Relaxed structures from a DFT study of the gas-phase ligand exchange TaF5 + SiH2Cl2 → TaHF4 + SiHCl2F

They can include metastable forms and fragments. Learned potentials proposed many of the starting structures.

The reactants' complex (2 Cl, 5 F, 2 H, 1 Si and 1 Ta atoms, singlet), relaxed in ωB97X-D3(BJ):
11
pbc="F F F"
Ta -0.486 1.489 -0.551
F 1.379 1.358 -0.767
F -0.853 2.557 -2.005
F -0.592 -0.238 -1.339
F -0.222 2.768 0.788
F -2.241 1.233 0.064
Cl 0.073 -0.125 1.578
Si 0.587 -1.899 0.571
H 1.592 -1.552 -0.438
H -0.658 -2.514 0.1
Cl 1.422 -3.077 2
